Relaxed structures from a DFT study of [Al(NMe2)3]2 adsorbed on bare Cu(111)

They can include metastable forms and reference structures, such as a clean host or a free molecule. Learned potentials proposed many of the starting structures, and made any amorphous part.

A slab (Al2C12Cu108H36N6), relaxed in r2SCAN+rVV10 with the first 54 atoms held:
164
Lattice="13.0813 0 0 -6.5407 11.3288 0 0 0 30" pbc="T T F"
Cu 2.907 0 5
Cu 7.267 0 5
Cu 11.628 0 5
Cu 0.727 1.259 5
Cu 5.087 1.259 5
Cu 9.448 1.259 5
Cu -1.454 2.518 5
Cu 2.907 2.518 5
Cu 7.267 2.518 5
Cu 0.727 3.776 5
Cu 5.087 3.776 5
Cu 9.448 3.776 5
Cu -1.454 5.035 5
Cu 2.907 5.035 5
Cu 7.267 5.035 5
Cu -3.634 6.294 5
Cu 0.727 6.294 5
Cu 5.087 6.294 5
Cu -1.454 7.553 5
Cu 2.907 7.553 5
Cu 7.267 7.553 5
Cu -3.634 8.811 5
Cu 0.727 8.811 5
Cu 5.087 8.811 5
Cu -5.814 10.07 5
Cu -1.454 10.07 5
Cu 2.907 10.07 5
Cu 1.454 0 7.056
Cu 5.814 0 7.056
Cu 10.174 0 7.056
Cu -0.727 1.259 7.056
Cu 3.634 1.259 7.056
Cu 7.994 1.259 7.056
Cu 1.454 2.518 7.056
Cu 5.814 2.518 7.056
Cu 10.174 2.518 7.056
Cu -0.727 3.776 7.056
Cu 3.634 3.776 7.056
Cu 7.994 3.776 7.056
Cu -2.907 5.035 7.056
Cu 1.454 5.035 7.056
Cu 5.814 5.035 7.056
Cu -0.727 6.294 7.056
Cu 3.634 6.294 7.056
Cu 7.994 6.294 7.056
Cu -2.907 7.553 7.056
Cu 1.454 7.553 7.056
Cu 5.814 7.553 7.056
Cu -5.087 8.811 7.056
Cu -0.727 8.811 7.056
Cu 3.634 8.811 7.056
Cu -2.907 10.07 7.056
Cu 1.454 10.07 7.056
Cu 5.814 10.07 7.056
Cu 2.173 1.248 9.094
Cu 6.533 1.24 9.086
Cu 10.893 1.241 9.085
Cu -0.006 2.505 9.082
Cu 4.355 2.502 9.095
Cu 8.728 2.532 9.14
Cu 2.178 3.765 9.091
Cu 6.536 3.765 9.084
Cu 10.872 3.763 9.136
Cu -0.015 5.025 9.085
Cu 4.354 5.024 9.09
Cu -2.211 6.283 9.13
Cu 2.175 6.28 9.096
Cu 6.535 6.28 9.086
Cu -0.005 7.54 9.084
Cu 4.353 7.541 9.098
Cu 8.724 7.511 9.139
Cu -2.187 8.8 9.087
Cu 2.173 8.796 9.096
Cu 6.533 8.8 9.092
Cu -4.373 10.06 9.086
Cu -0.006 10.053 9.09
Cu 4.351 10.055 9.096
Cu -2.191 11.316 9.092
Cu 2.168 11.313 9.087
Cu 6.533 11.317 9.092
Cu 8.745 5.019 9.207
Cu 0.72 1.235 11.134
Cu 5.067 1.236 11.134
Cu 9.441 1.204 11.098
Cu 2.894 2.499 11.137
Cu 7.231 2.484 11.09
Cu 11.636 2.479 11.095
Cu 0.722 3.755 11.096
Cu 5.057 3.757 11.124
Cu -1.461 5.024 11.12
Cu 2.894 5.017 11.133
Cu 7.219 5.022 11.104
Cu 0.72 6.283 11.121
Cu 5.06 6.276 11.134
Cu -1.439 7.543 11.102
Cu 2.892 7.532 11.141
Cu 7.231 7.541 11.111
Cu -3.646 8.827 11.092
Cu 0.719 8.795 11.139
Cu 5.068 8.794 11.14
Cu 2.894 10.039 11.134
Cu -1.455 10.063 11.121
Cu 7.252 10.055 11.132
Cu -3.646 11.321 11.133
Cu 0.714 11.303 11.13
Cu 5.083 11.299 11.13
Cu 9.458 3.741 11.418
Cu 9.44 6.288 11.4
H 0.348 4.538 13.249
H 7.466 2.449 13.33
H -3.523 8.682 13.334
H 7.519 7.568 13.433
H 9.398 1.379 13.457
H 7.268 4.183 13.534
H -1.975 7.856 13.503
N 9.285 3.486 13.639
H 10.952 2.161 13.711
N -3.689 6.614 13.735
H -0.49 3.089 13.797
C 7.84 3.325 13.886
H -0.198 6.619 13.887
C -2.993 7.893 13.893
C 9.902 2.196 13.998
C -0.065 4.03 14.132
H 7.395 5.957 14.136
C 7.996 6.864 14.135
Al 10.097 5.009 14.406
H 0.774 3.827 14.81
N -1.065 4.895 14.792
H 7.606 3.141 14.941
C -0.409 6.231 14.891
H -2.967 8.236 14.939
H 9.83 1.98 15.071
H 7.938 7.327 15.128
H -0.33 1.676 15.236
H 0.533 6.141 15.437
H -1.035 6.949 15.418
H 11.583 0.575 15.963
C -0.778 1.381 16.181
N 9.85 4.956 16.399
H 8.973 3.04 16.649
Al -1.392 4.282 16.638
H -2.802 7.039 16.582
H 7.822 4.398 16.725
H 0.02 0.931 16.793
N -1.405 2.489 16.865
C 8.831 4.063 16.987
C -3.426 6.275 17.042
H 8.614 6.596 16.958
H -0.93 7.153 17.643
N -0.404 5.122 17.893
H 10.324 1.322 18.021
C 11.155 2.036 18.142
H 8.905 4.073 18.08
H -3.171 6.223 18.106
H 0.761 6.88 18.061
C -0.267 6.52 18.23
H 0.474 3.284 18.422
H 1.56 4.676 18.551
H 11.927 1.527 18.739
H 10.789 2.872 18.745
C 0.522 4.339 18.694
H -0.494 6.705 19.292
H 0.304 4.425 19.77

A slab (Al2C12Cu108H36N6), relaxed in r2SCAN+rVV10 with the first 54 atoms held:
164
Lattice="13.0813 0 0 -6.5407 11.3288 0 0 0 30" pbc="T T F"
Cu 2.907 0 5
Cu 7.267 0 5
Cu 11.628 0 5
Cu 0.727 1.259 5
Cu 5.087 1.259 5
Cu 9.448 1.259 5
Cu -1.454 2.518 5
Cu 2.907 2.518 5
Cu 7.267 2.518 5
Cu 0.727 3.776 5
Cu 5.087 3.776 5
Cu 9.448 3.776 5
Cu -1.454 5.035 5
Cu 2.907 5.035 5
Cu 7.267 5.035 5
Cu -3.634 6.294 5
Cu 0.727 6.294 5
Cu 5.087 6.294 5
Cu -1.454 7.553 5
Cu 2.907 7.553 5
Cu 7.267 7.553 5
Cu -3.634 8.811 5
Cu 0.727 8.811 5
Cu 5.087 8.811 5
Cu -5.814 10.07 5
Cu -1.454 10.07 5
Cu 2.907 10.07 5
Cu 1.454 0 7.056
Cu 5.814 0 7.056
Cu 10.174 0 7.056
Cu -0.727 1.259 7.056
Cu 3.634 1.259 7.056
Cu 7.994 1.259 7.056
Cu 1.454 2.518 7.056
Cu 5.814 2.518 7.056
Cu 10.174 2.518 7.056
Cu -0.727 3.776 7.056
Cu 3.634 3.776 7.056
Cu 7.994 3.776 7.056
Cu -2.907 5.035 7.056
Cu 1.454 5.035 7.056
Cu 5.814 5.035 7.056
Cu -0.727 6.294 7.056
Cu 3.634 6.294 7.056
Cu 7.994 6.294 7.056
Cu -2.907 7.553 7.056
Cu 1.454 7.553 7.056
Cu 5.814 7.553 7.056
Cu -5.087 8.811 7.056
Cu -0.727 8.811 7.056
Cu 3.634 8.811 7.056
Cu -2.907 10.07 7.056
Cu 1.454 10.07 7.056
Cu 5.814 10.07 7.056
Cu 6.536 1.245 9.1
Cu 10.895 1.247 9.104
Cu 2.173 1.25 9.09
Cu -0.009 2.509 9.109
Cu 4.357 2.505 9.098
Cu 8.713 2.503 9.101
Cu 2.171 3.764 9.105
Cu 6.534 3.761 9.102
Cu 10.895 3.76 9.108
Cu -0.006 5.02 9.107
Cu 4.355 5.02 9.099
Cu 8.711 5.022 9.098
Cu -2.191 6.283 9.096
Cu 2.174 6.28 9.1
Cu 6.532 6.277 9.1
Cu -0.007 7.541 9.096
Cu 4.352 7.536 9.101
Cu 8.711 7.538 9.103
Cu -2.191 8.799 9.105
Cu 2.174 8.795 9.101
Cu 6.531 8.794 9.098
Cu -4.367 10.053 9.099
Cu -0.001 10.056 9.095
Cu 4.351 10.052 9.097
Cu -2.184 11.316 9.095
Cu 2.174 11.312 9.098
Cu 6.53 11.316 9.093
Cu 0.725 1.226 11.12
Cu 5.081 1.241 11.14
Cu 9.429 1.234 11.135
Cu 2.904 2.495 11.136
Cu 7.255 2.497 11.144
Cu 5.076 3.755 11.144
Cu 9.428 3.757 11.136
Cu -1.472 5.024 11.13
Cu 2.903 5.019 11.138
Cu 7.253 5.014 11.143
Cu 0.719 6.284 11.135
Cu 5.075 6.272 11.144
Cu 9.434 6.27 11.142
Cu -1.46 7.53 11.134
Cu 2.898 7.533 11.144
Cu 7.248 7.528 11.139
Cu -3.653 8.782 11.144
Cu 0.719 8.792 11.143
Cu 5.073 8.787 11.142
Cu 2.896 10.047 11.142
Cu 7.249 10.046 11.123
Cu -1.45 10.054 11.122
Cu -3.642 11.317 11.114
Cu 0.719 11.308 11.142
Cu 5.073 11.298 11.13
Cu 11.616 2.491 11.156
Cu 0.721 3.758 11.159
H 11.752 2.185 13.195
H 0.846 3.725 13.223
H -3.607 8.963 13.396
H -3.403 10.711 13.599
H -2.025 9.626 13.825
H -5.653 11.194 13.905
H 2.484 1.398 14.018
C -3.106 9.749 14.021
H 5.7 10.972 14.16
C -1.367 2.462 14.291
H 11.081 3.36 14.34
C 0.553 3.849 14.309
H -0.116 4.723 14.327
H 6.815 9.614 14.413
C 6.69 10.695 14.54
H 4.093 1.19 14.742
H 11.19 1.639 14.786
N -0.061 2.671 14.826
H 3.292 2.766 14.773
H 1.475 4.105 14.838
C 3.124 1.688 14.855
H -3.462 7.509 15.362
N -3.436 9.627 15.404
H -1.907 8.221 15.816
C -2.996 8.34 15.916
N -6.236 11.094 15.961
N 2.497 1.353 16.157
Al 0.569 1.684 16.22
H 4.776 10.78 16.293
Al -4.367 10.754 16.474
H 5.799 9.403 16.725
C 5.74 10.497 16.731
H -1.122 3.846 16.939
H -3.256 8.235 16.97
H 3.186 3.126 17.106
H 4.327 1.773 17.157
C 3.267 2.039 17.217
N -0.022 2.281 17.806
H 5.759 10.853 17.759
C -0.907 3.421 17.921
H -2.113 10.888 17.993
H 2.892 1.761 18.2
N -4.143 10.354 18.218
H 11.215 3.148 18.387
H -0.467 4.217 18.542
C -2.788 10.441 18.728
H 7.095 9.493 18.761
H 0.953 0.871 19.022
H -2.379 9.448 18.974
C 0.273 1.721 19.105
C -4.974 9.619 19.141
H -4.57 8.613 19.341
H -0.639 1.375 19.62
H -2.73 11.048 19.645
H 0.744 2.463 19.771
H -5.048 10.125 20.117

A slab (Al2C12Cu108H36N6), relaxed in r2SCAN+rVV10 with the first 54 atoms held:
164
Lattice="13.0813 0 0 -6.5407 11.3288 0 0 0 30" pbc="T T F"
Cu 2.907 0 5
Cu 7.267 0 5
Cu 11.628 0 5
Cu 0.727 1.259 5
Cu 5.087 1.259 5
Cu 9.448 1.259 5
Cu -1.454 2.518 5
Cu 2.907 2.518 5
Cu 7.267 2.518 5
Cu 0.727 3.776 5
Cu 5.087 3.776 5
Cu 9.448 3.776 5
Cu -1.454 5.035 5
Cu 2.907 5.035 5
Cu 7.267 5.035 5
Cu -3.634 6.294 5
Cu 0.727 6.294 5
Cu 5.087 6.294 5
Cu -1.454 7.553 5
Cu 2.907 7.553 5
Cu 7.267 7.553 5
Cu -3.634 8.811 5
Cu 0.727 8.811 5
Cu 5.087 8.811 5
Cu -5.814 10.07 5
Cu -1.454 10.07 5
Cu 2.907 10.07 5
Cu 1.454 0 7.056
Cu 5.814 0 7.056
Cu 10.174 0 7.056
Cu -0.727 1.259 7.056
Cu 3.634 1.259 7.056
Cu 7.994 1.259 7.056
Cu 1.454 2.518 7.056
Cu 5.814 2.518 7.056
Cu 10.174 2.518 7.056
Cu -0.727 3.776 7.056
Cu 3.634 3.776 7.056
Cu 7.994 3.776 7.056
Cu -2.907 5.035 7.056
Cu 1.454 5.035 7.056
Cu 5.814 5.035 7.056
Cu -0.727 6.294 7.056
Cu 3.634 6.294 7.056
Cu 7.994 6.294 7.056
Cu -2.907 7.553 7.056
Cu 1.454 7.553 7.056
Cu 5.814 7.553 7.056
Cu -5.087 8.811 7.056
Cu -0.727 8.811 7.056
Cu 3.634 8.811 7.056
Cu -2.907 10.07 7.056
Cu 1.454 10.07 7.056
Cu 5.814 10.07 7.056
Cu 2.175 1.246 9.096
Cu 6.532 1.243 9.096
Cu 10.891 1.245 9.083
Cu -0.004 2.502 9.086
Cu 4.355 2.502 9.097
Cu 8.715 2.511 9.085
Cu -2.176 3.782 9.137
Cu 2.176 3.765 9.089
Cu 6.532 3.761 9.084
Cu -0.039 5.022 9.139
Cu 4.356 5.018 9.091
Cu 8.723 5.043 9.128
Cu 2.177 6.279 9.087
Cu 6.532 6.282 9.088
Cu -0.01 7.539 9.085
Cu 4.354 7.542 9.093
Cu 8.731 7.518 9.137
Cu -2.188 8.799 9.085
Cu 2.174 8.797 9.095
Cu 6.534 8.803 9.088
Cu -4.37 10.059 9.092
Cu -0.009 10.058 9.091
Cu 4.35 10.058 9.095
Cu -2.189 11.317 9.098
Cu 2.168 11.312 9.092
Cu 6.531 11.316 9.092
Cu -2.198 6.252 9.2
Cu 0.721 1.228 11.13
Cu 5.079 1.241 11.142
Cu 9.434 1.232 11.101
Cu 2.906 2.494 11.137
Cu 7.247 2.498 11.122
Cu 11.624 2.471 11.097
Cu 0.742 3.737 11.101
Cu 5.073 3.755 11.138
Cu 9.425 3.757 11.117
Cu 2.903 5.015 11.129
Cu 7.239 5.002 11.102
Cu 0.741 6.289 11.089
Cu 5.064 6.273 11.121
Cu 2.903 7.54 11.134
Cu -1.453 7.57 11.103
Cu 7.232 7.551 11.097
Cu -3.638 8.819 11.112
Cu 0.725 8.81 11.124
Cu 5.067 8.799 11.134
Cu -1.457 10.066 11.136
Cu 2.895 10.054 11.14
Cu 7.255 10.057 11.132
Cu -3.642 11.318 11.139
Cu 0.715 11.313 11.138
Cu 5.077 11.303 11.135
Cu -1.466 4.99 11.421
Cu 9.428 6.28 11.373
H 9.448 2.183 13.156
H 0.639 6.092 13.333
H 7.345 7.468 13.336
H -3.662 8.612 13.428
H 0.605 3.89 13.466
H 7.239 5.715 13.502
H -0.778 7.125 13.468
N -1.17 5.035 13.64
H -0.845 2.932 13.744
H 7.501 3.443 13.766
N 9.179 6.533 13.804
C -0.318 6.219 13.864
C 7.724 6.603 13.909
C -0.351 3.865 14.012
C 9.682 2.141 14.229
C -3.401 7.861 14.191
H -2.318 7.884 14.306
H 10.736 1.911 14.353
Al -2.873 5.118 14.456
H 9.094 1.322 14.655
C 7.836 3.489 14.81
N 9.32 3.419 14.883
H -0.067 6.377 14.92
H 7.38 6.76 14.945
H -0.113 3.842 15.083
H -3.857 8.203 15.13
H 7.458 4.409 15.249
H 7.399 2.643 15.349
H 11.715 0.414 16.031
N -2.648 5.325 16.433
H 10.084 0.718 16.649
H 0.434 2.111 16.633
H -0.538 5.308 16.614
H 8.371 5.853 16.602
Al 10.006 3.43 16.746
C 11.145 0.906 16.835
N 11.427 2.329 16.917
H -1.282 6.894 16.86
H -3.582 7.179 16.897
C -1.399 5.819 17.035
C 9.333 6.11 17.045
H 7.08 4.199 17.319
C -0.293 2.521 17.354
H -0.053 3.573 17.5
H 11.403 0.391 17.774
N 8.759 3.12 18.014
H -1.401 5.656 18.119
H 9.268 5.91 18.118
H 6.688 2.726 18.202
C 7.394 3.571 18.151
H -0.102 2.011 18.313
H 10.158 1.994 19.112
H 7.251 4.156 19.074
H 8.49 1.403 19.235
C 9.115 2.308 19.165
H 8.977 2.863 20.106

A slab (Al2C12Cu108H36N6), relaxed in r2SCAN+rVV10 with the first 54 atoms held:
164
Lattice="13.0813 0 0 -6.5407 11.3288 0 0 0 30" pbc="T T F"
Cu 2.907 0 5
Cu 7.267 0 5
Cu 11.628 0 5
Cu 0.727 1.259 5
Cu 5.087 1.259 5
Cu 9.448 1.259 5
Cu -1.454 2.518 5
Cu 2.907 2.518 5
Cu 7.267 2.518 5
Cu 0.727 3.776 5
Cu 5.087 3.776 5
Cu 9.448 3.776 5
Cu -1.454 5.035 5
Cu 2.907 5.035 5
Cu 7.267 5.035 5
Cu -3.634 6.294 5
Cu 0.727 6.294 5
Cu 5.087 6.294 5
Cu -1.454 7.553 5
Cu 2.907 7.553 5
Cu 7.267 7.553 5
Cu -3.634 8.811 5
Cu 0.727 8.811 5
Cu 5.087 8.811 5
Cu -5.814 10.07 5
Cu -1.454 10.07 5
Cu 2.907 10.07 5
Cu 1.454 0 7.056
Cu 5.814 0 7.056
Cu 10.174 0 7.056
Cu -0.727 1.259 7.056
Cu 3.634 1.259 7.056
Cu 7.994 1.259 7.056
Cu 1.454 2.518 7.056
Cu 5.814 2.518 7.056
Cu 10.174 2.518 7.056
Cu -0.727 3.776 7.056
Cu 3.634 3.776 7.056
Cu 7.994 3.776 7.056
Cu -2.907 5.035 7.056
Cu 1.454 5.035 7.056
Cu 5.814 5.035 7.056
Cu -0.727 6.294 7.056
Cu 3.634 6.294 7.056
Cu 7.994 6.294 7.056
Cu -2.907 7.553 7.056
Cu 1.454 7.553 7.056
Cu 5.814 7.553 7.056
Cu -5.087 8.811 7.056
Cu -0.727 8.811 7.056
Cu 3.634 8.811 7.056
Cu -2.907 10.07 7.056
Cu 1.454 10.07 7.056
Cu 5.814 10.07 7.056
Cu 2.175 1.245 9.1
Cu 6.533 1.246 9.106
Cu 10.894 1.243 9.097
Cu -0.004 2.503 9.098
Cu 4.353 2.501 9.098
Cu 8.709 2.501 9.104
Cu 2.177 3.763 9.098
Cu 6.535 3.761 9.109
Cu 10.896 3.763 9.092
Cu -0.004 5.022 9.097
Cu 4.354 5.023 9.098
Cu 8.707 5.023 9.104
Cu -2.187 6.282 9.096
Cu 2.176 6.281 9.098
Cu 6.532 6.281 9.104
Cu -0.006 7.54 9.096
Cu 4.351 7.543 9.099
Cu 8.712 7.542 9.099
Cu -2.19 8.8 9.097
Cu 2.171 8.797 9.101
Cu 6.531 8.801 9.099
Cu -4.37 10.059 9.099
Cu -0.011 10.054 9.098
Cu 4.351 10.057 9.101
Cu -2.189 11.312 9.098
Cu 2.17 11.313 9.1
Cu 6.533 11.316 9.101
Cu 0.717 1.237 11.139
Cu 5.067 1.233 11.134
Cu 9.442 1.228 11.131
Cu 2.893 2.495 11.142
Cu 11.621 2.496 11.126
Cu 0.721 3.754 11.133
Cu 5.06 3.755 11.128
Cu 9.446 3.759 11.119
Cu -1.459 5.016 11.124
Cu 2.892 5.017 11.142
Cu 0.719 6.278 11.132
Cu 5.066 6.279 11.133
Cu 9.438 6.279 11.129
Cu -1.46 7.541 11.128
Cu 2.893 7.534 11.143
Cu 7.255 7.541 11.137
Cu -3.644 8.796 11.137
Cu 0.714 8.79 11.144
Cu 5.074 8.792 11.141
Cu -1.466 10.05 11.144
Cu 2.895 10.047 11.143
Cu 7.257 10.051 11.143
Cu -3.647 11.307 11.143
Cu 0.714 11.298 11.135
Cu 5.079 11.303 11.14
Cu 7.256 2.493 11.155
Cu 7.249 5.021 11.153
H 7.472 2.505 13.141
H 7.03 4.953 13.284
H -1.282 4.785 13.423
H 9.546 5.996 13.502
H 11.316 2.651 13.704
H 10.695 1.012 13.891
H -2.422 7.215 14.136
C 7.5 2.501 14.274
C 11.195 1.84 14.43
C 7.032 4.801 14.401
H -0.473 5.987 14.434
C -3.095 6.403 14.426
C -1.096 5.086 14.468
H 8.168 1.686 14.556
H 6.47 2.261 14.575
H 12.206 1.48 14.686
H 5.991 4.555 14.654
N 7.945 3.765 14.777
H 7.279 5.767 14.838
H -0.537 4.29 14.958
H -3.892 6.836 15.033
N -2.364 5.353 15.168
N 10.443 2.264 15.588
Al 9.563 3.839 15.629
H -1.309 8.19 15.807
H 9.744 0.292 15.9
H -2.586 9.303 16.314
C 10.189 1.133 16.456
C -1.848 8.571 16.679
H 11.114 0.752 16.917
H 8.059 6.123 16.914
H -0.745 3.131 16.978
H 0.912 3.76 17.024
Al -2.119 5.766 17.079
H 9.499 1.389 17.26
H -1.116 9.128 17.287
N 9.432 4.586 17.442
N -2.463 7.496 17.427
H 7.298 4.621 17.477
C -0.056 3.758 17.553
C 8.146 5.299 17.622
N -0.58 5.094 17.719
H 1.317 6.014 17.952
H 10.543 3.111 18.477
H 0.119 3.263 18.523
C 0.343 5.928 18.46
H -3.879 8.668 18.489
C 9.626 3.684 18.593
H 8.082 5.724 18.627
H -0.061 6.936 18.58
H 8.783 2.992 18.694
C -3.037 7.977 18.661
H -3.411 7.151 19.271
H -2.3 8.521 19.275
H 9.699 4.261 19.52
H 0.543 5.523 19.465

A slab (Al2C12Cu108H36N6), relaxed in rev-vdW-DF2 with the first 54 atoms held:
164
Lattice="13.2553 0 0 -6.6277 11.4794 0 0 0 30.399" pbc="T T F"
Cu 2.946 0 5.066
Cu 7.364 0 5.066
Cu 11.783 0 5.066
Cu 0.737 1.276 5.066
Cu 5.155 1.276 5.066
Cu 9.574 1.276 5.066
Cu -1.473 2.551 5.066
Cu 2.946 2.551 5.066
Cu 7.364 2.551 5.066
Cu 0.737 3.826 5.066
Cu 5.155 3.826 5.066
Cu 9.574 3.826 5.066
Cu -1.473 5.102 5.066
Cu 2.946 5.102 5.066
Cu 7.364 5.102 5.066
Cu -3.682 6.378 5.066
Cu 0.737 6.378 5.066
Cu 5.155 6.378 5.066
Cu -1.473 7.654 5.066
Cu 2.946 7.654 5.066
Cu 7.364 7.654 5.066
Cu -3.682 8.928 5.066
Cu 0.737 8.928 5.066
Cu 5.155 8.928 5.066
Cu -5.891 10.204 5.066
Cu -1.473 10.204 5.066
Cu 2.946 10.204 5.066
Cu 1.473 0 7.15
Cu 5.891 0 7.15
Cu 10.309 0 7.15
Cu -0.737 1.276 7.15
Cu 3.682 1.276 7.15
Cu 8.1 1.276 7.15
Cu 1.473 2.551 7.15
Cu 5.891 2.551 7.15
Cu 10.309 2.551 7.15
Cu -0.737 3.826 7.15
Cu 3.682 3.826 7.15
Cu 8.1 3.826 7.15
Cu -2.946 5.102 7.15
Cu 1.473 5.102 7.15
Cu 5.891 5.102 7.15
Cu -0.737 6.378 7.15
Cu 3.682 6.378 7.15
Cu 8.1 6.378 7.15
Cu -2.946 7.654 7.15
Cu 1.473 7.654 7.15
Cu 5.891 7.654 7.15
Cu -5.155 8.928 7.15
Cu -0.737 8.928 7.15
Cu 3.682 8.928 7.15
Cu -2.946 10.204 7.15
Cu 1.473 10.204 7.15
Cu 5.891 10.204 7.15
Cu 2.198 1.26 9.216
Cu 6.618 1.252 9.206
Cu 11.036 1.254 9.207
Cu -0.011 2.534 9.203
Cu 4.409 2.531 9.215
Cu 2.205 3.811 9.211
Cu 6.618 3.81 9.204
Cu -0.016 5.086 9.206
Cu 4.409 5.088 9.212
Cu -2.232 6.361 9.228
Cu 2.2 6.36 9.216
Cu 6.618 6.363 9.207
Cu -0.007 7.637 9.208
Cu 4.408 7.638 9.219
Cu 8.831 7.619 9.237
Cu -2.22 8.912 9.211
Cu 2.199 8.91 9.218
Cu 6.617 8.914 9.216
Cu -4.433 10.188 9.212
Cu -0.009 10.183 9.213
Cu 4.407 10.186 9.217
Cu -2.222 11.461 9.214
Cu 2.196 11.461 9.209
Cu 6.618 11.463 9.215
Cu 8.843 2.561 9.263
Cu 11.011 3.81 9.261
Cu 8.848 5.068 9.286
Cu 7.328 2.512 11.236
Cu 0.727 3.799 11.246
Cu 7.325 5.085 11.248
Cu 0.724 1.247 11.287
Cu 5.132 1.246 11.286
Cu 9.561 1.226 11.252
Cu 2.928 2.526 11.289
Cu 11.781 2.51 11.252
Cu 5.125 3.801 11.273
Cu -1.483 5.087 11.272
Cu 2.929 5.077 11.287
Cu 0.726 6.357 11.277
Cu 5.13 6.354 11.288
Cu -1.472 7.63 11.26
Cu 2.928 7.627 11.292
Cu 7.335 7.632 11.274
Cu -3.702 8.921 11.257
Cu 0.722 8.903 11.292
Cu 5.135 8.904 11.292
Cu -1.483 10.183 11.277
Cu 2.929 10.17 11.287
Cu 7.345 10.18 11.288
Cu 0.719 11.449 11.282
Cu 5.144 11.447 11.285
Cu -3.699 11.459 11.286
Cu 9.564 6.351 11.378
Cu 9.581 3.804 11.635
H 7.454 2.715 13.525
H 0.078 4.585 13.49
H -3.538 8.687 13.55
H 9.306 1.475 13.709
H 7.42 4.478 13.732
H 7.587 7.503 13.731
H -2.013 7.826 13.826
H 10.93 2.14 13.943
N 9.363 3.594 13.884
H -0.711 3.123 14.113
C 7.898 3.557 14.096
C 9.881 2.255 14.245
C -3.026 7.966 14.227
N -3.768 6.721 14.303
H -0.247 6.654 14.324
C -0.246 4.067 14.412
C 8.093 7.036 14.606
Al 10.153 5.074 14.793
H 7.51 6.146 14.882
H 0.663 3.85 15.004
H 7.621 3.396 15.154
N -1.177 4.926 15.18
H -2.953 8.484 15.212
H 9.807 2.046 15.328
C -0.478 6.24 15.32
H 8.014 7.764 15.44
H -0.401 1.705 15.539
H 0.468 6.102 15.869
H -1.088 6.967 15.869
H 11.657 0.552 16.169
C 12.372 1.353 16.457
N 9.875 4.898 16.788
H 8.991 2.966 16.985
Al -1.524 4.234 17.02
H -2.972 6.997 16.966
H -0.097 0.863 17.071
H 7.837 4.335 17.098
N 11.723 2.423 17.186
H 8.598 6.542 17.272
C 8.853 3.989 17.353
C 9.644 6.226 17.413
H -1.137 7.076 18.14
H 10.365 1.177 18.271
N -0.546 5.044 18.316
C 11.185 1.909 18.437
H 8.923 3.967 18.455
H -3.407 6.185 18.496
H 0.573 6.837 18.559
C -0.452 6.436 18.709
H 0.375 3.196 18.77
H 1.443 4.615 18.946
H 11.962 1.385 19.033
H 10.788 2.717 19.071
C 0.404 4.249 19.082
H -0.69 6.574 19.785
H 0.191 4.291 20.171
